Relaxed structures from a DFT study of SiF2 adsorbed on Si-terminated Mo5Si3(110)

They can include metastable forms and reference structures, such as a clean host or a free molecule. Learned potentials proposed many of the starting structures, and made any amorphous part.

A slab (F2Mo30Si25), relaxed in rev-vdW-DF2 with the first 21 atoms held:
57
Lattice="10.0396 0 0 -0.743 10.012 0 0 0 22.5" pbc="T T F"
Si 9.141 0.834 6
Si 7.344 2.503 6
Si 5.547 4.172 6
Si 3.75 5.84 6
Si 1.953 7.509 6
Si 0.156 9.178 6
Mo 6.842 0.161 7.01
Mo 1.4 1.508 7.01
Mo 3.248 3.498 7.01
Mo 7.846 4.845 7.01
Mo -0.346 6.835 7.01
Mo 4.251 8.183 7.01
Si 4.121 0.834 7.129
Si 0.527 4.172 7.129
Si 6.973 7.509 7.129
Mo 8.93 2.409 8.058
Mo 5.758 2.597 8.058
Mo 5.335 5.746 8.058
Mo 2.164 5.935 8.058
Mo 1.741 9.083 8.058
Mo 8.61 9.272 8.058
Mo 5.004 0.014 9.419
Si 0.785 0.845 9.408
Si 7.471 0.829 9.38
Mo 3.236 1.657 9.436
Mo 1.413 3.349 9.437
Si 3.864 4.16 9.408
Si 7.217 4.177 9.38
Mo -0.356 4.991 9.419
Mo 7.853 6.691 9.426
Si 0.274 7.512 9.38
Si 3.632 7.506 9.379
Mo 6.092 8.326 9.426
Mo 8.949 2.422 10.726
Mo 5.739 2.584 10.727
Mo 5.339 5.75 10.727
Mo 2.152 5.914 10.725
Mo 1.753 9.104 10.726
Mo 8.605 9.268 10.727
Mo 6.838 0.157 11.736
Mo 7.848 4.846 11.738
Mo -0.346 6.833 11.738
Mo 4.255 8.187 11.736
Si 4.147 0.811 11.799
Si 0.501 4.196 11.801
Si 6.974 7.507 11.832
Mo 1.364 1.47 11.874
Mo 3.283 3.536 11.876
Si 7.343 2.501 12.743
Si 1.954 7.509 12.741
Si 9.111 0.839 12.773
Si 5.577 4.165 12.773
Si 3.741 5.87 12.773
Si 0.164 9.148 12.772
Si 2.322 2.505 13.948
F 3.233 1.647 14.972
F 1.404 3.361 14.968

A slab (F2Mo30Si25), relaxed in rev-vdW-DF2 with the first 21 atoms held:
57
Lattice="10.0396 0 0 -0.743 10.012 0 0 0 22.5" pbc="T T F"
Si 9.141 0.834 6
Si 7.344 2.503 6
Si 5.547 4.172 6
Si 3.75 5.84 6
Si 1.953 7.509 6
Si 0.156 9.178 6
Mo 6.842 0.161 7.01
Mo 1.4 1.508 7.01
Mo 3.248 3.498 7.01
Mo 7.846 4.845 7.01
Mo -0.346 6.835 7.01
Mo 4.251 8.183 7.01
Si 4.121 0.834 7.129
Si 0.527 4.172 7.129
Si 6.973 7.509 7.129
Mo 8.93 2.409 8.058
Mo 5.758 2.597 8.058
Mo 5.335 5.746 8.058
Mo 2.164 5.935 8.058
Mo 1.741 9.083 8.058
Mo 8.61 9.272 8.058
Mo 5.004 0.013 9.429
Si 0.774 0.833 9.385
Si 7.469 0.828 9.381
Mo 3.239 1.655 9.434
Mo 1.41 3.349 9.429
Si 3.866 4.171 9.382
Si 7.206 4.181 9.374
Mo -0.359 4.99 9.421
Mo 7.848 6.687 9.431
Si 0.279 7.505 9.379
Si 3.632 7.501 9.378
Mo 6.088 8.322 9.432
Mo 8.949 2.422 10.724
Mo 5.727 2.586 10.717
Mo 2.165 5.906 10.727
Mo 1.757 9.113 10.719
Mo 8.593 9.25 10.737
Mo 5.315 5.744 10.773
Mo 6.825 0.146 11.735
Mo 7.875 4.851 11.714
Mo -0.352 6.817 11.726
Mo 4.263 8.22 11.726
Si 4.122 0.836 11.835
Mo 1.391 1.492 11.763
Mo 3.245 3.485 11.841
Si 0.52 4.177 11.799
Si 6.971 7.503 11.84
Si 7.334 2.486 12.73
Si 1.942 7.506 12.716
Si 9.139 0.832 12.768
Si 5.605 4.156 12.764
Si 0.157 9.168 12.766
Si 3.768 5.908 12.873
Si 2.869 3.872 14.194
F 1.509 4.334 14.924
F 3.783 3.475 15.454

A slab (F2Mo30Si25), relaxed in rev-vdW-DF2 with the first 21 atoms held:
57
Lattice="10.0396 0 0 -0.743 10.012 0 0 0 22.5" pbc="T T F"
Si 9.141 0.834 6
Si 7.344 2.503 6
Si 5.547 4.172 6
Si 3.75 5.84 6
Si 1.953 7.509 6
Si 0.156 9.178 6
Mo 6.842 0.161 7.01
Mo 1.4 1.508 7.01
Mo 3.248 3.498 7.01
Mo 7.846 4.845 7.01
Mo -0.346 6.835 7.01
Mo 4.251 8.183 7.01
Si 4.121 0.834 7.129
Si 0.527 4.172 7.129
Si 6.973 7.509 7.129
Mo 8.93 2.409 8.058
Mo 5.758 2.597 8.058
Mo 5.335 5.746 8.058
Mo 2.164 5.935 8.058
Mo 1.741 9.083 8.058
Mo 8.61 9.272 8.058
Mo 5.006 0.023 9.431
Si 0.782 0.834 9.381
Si 7.459 0.847 9.374
Mo 3.245 1.656 9.433
Mo 1.412 3.352 9.429
Si 3.882 4.166 9.378
Si 7.222 4.18 9.383
Mo -0.356 4.991 9.434
Mo 7.859 6.689 9.431
Si 0.281 7.51 9.385
Si 3.629 7.512 9.379
Mo 6.091 8.332 9.421
Mo 8.939 2.441 10.718
Mo 5.365 5.747 10.724
Mo 2.137 5.917 10.72
Mo 1.761 9.101 10.737
Mo 8.597 9.252 10.724
Mo 5.761 2.618 10.77
Mo 6.839 0.132 11.715
Mo 1.414 1.526 11.735
Mo 3.214 3.484 11.727
Mo 4.269 8.19 11.726
Si 4.128 0.837 11.84
Si 0.527 4.17 11.835
Mo -0.329 6.848 11.763
Si 6.966 7.518 11.799
Mo 7.857 4.849 11.851
Si 9.158 0.847 12.73
Si 3.756 5.853 12.717
Si 7.364 2.446 12.765
Si 1.963 7.508 12.766
Si 0.158 9.181 12.768
Si 5.486 4.153 12.864
Si 7.484 5.214 14.2
F 6.911 6.528 14.933
F 7.937 4.326 15.459
